Relaxed structures: Fm-3m Ca(100) on Fm-3m Co2FeAl(100)

1 cell of Ca(100) on 1 of Co2FeAl(100), with [01-1] along [011]; the film is strained by +1.6% and +1.6% in the plane and −2.5% along its normal. The learned potential PET-MAD placed the film on the substrate, for up to three pairs of terminations. DFT then relaxed up to 6 Å on each side of the interface, with the rest of the substrate held and the rest of the film rigid, and the same atoms of each slab alone.

The interface (Al5Ca5Co10Fe5), relaxed in r2SCAN+rVV10:
25
Lattice="3.9907 0 0 0 3.9907 0 0 0 40.32" pbc="T T F"
Al 0 0 7.322
Fe 1.995 1.995 7.322
Co 1.995 0 8.733
Co 0 1.995 8.733
Fe 0 0 10.143
Al 1.995 1.995 10.143
Co 1.995 0 11.555
Co 0 1.995 11.555
Al 0 0 12.965
Fe 1.995 1.995 12.965
Co 1.995 0 14.376
Co 0 1.995 14.376
Fe 0 0 15.797
Al 1.995 1.995 15.79
Co 1.995 0 17.195
Co 0 1.995 17.194
Al 0 3.99 18.598
Fe 1.995 1.995 18.665
Co 0 1.995 19.969
Co 1.995 3.99 19.969
Ca 3.99 3.989 22.084
Ca 1.994 1.991 24.949
Ca 3.989 3.985 27.652
Ca 1.991 1.985 30.342
Ca 3.989 3.976 32.962

The strained slab of Fm-3m Ca(100) alone (Ca5), relaxed in r2SCAN+rVV10:
5
Lattice="3.9907 0 0 0 3.9907 0 0 0 24" pbc="T T F"
Ca 0.003 3.98 6.69
Ca 1.997 1.989 9.315
Ca 0 0 12
Ca 1.993 1.99 14.69
Ca 0 3.981 17.31

The interface (Al5Ca5Co10Fe5), relaxed in r2SCAN+rVV10:
25
Lattice="3.9907 0 0 0 3.9907 0 0 0 40.32" pbc="T T F"
Co 1.995 0 7.164
Co 0 1.995 7.164
Fe 0 0 8.575
Al 1.995 1.995 8.575
Co 1.995 0 9.985
Co 0 1.995 9.985
Al 0 0 11.396
Fe 1.995 1.995 11.396
Co 1.995 0 12.807
Co 0 1.995 12.807
Fe 0 0 14.218
Al 1.995 1.995 14.218
Co 1.995 0 15.645
Co 0 1.995 15.647
Al 0 0 17.039
Fe 1.995 1.995 17.05
Co 1.995 0 18.51
Co 0 1.995 18.541
Fe 0 3.99 19.795
Al 1.995 1.996 19.923
Ca 3.99 1.985 22.44
Ca 1.995 3.98 25.259
Ca 3.99 1.984 27.977
Ca 1.992 3.975 30.667
Ca 3.99 1.975 33.287
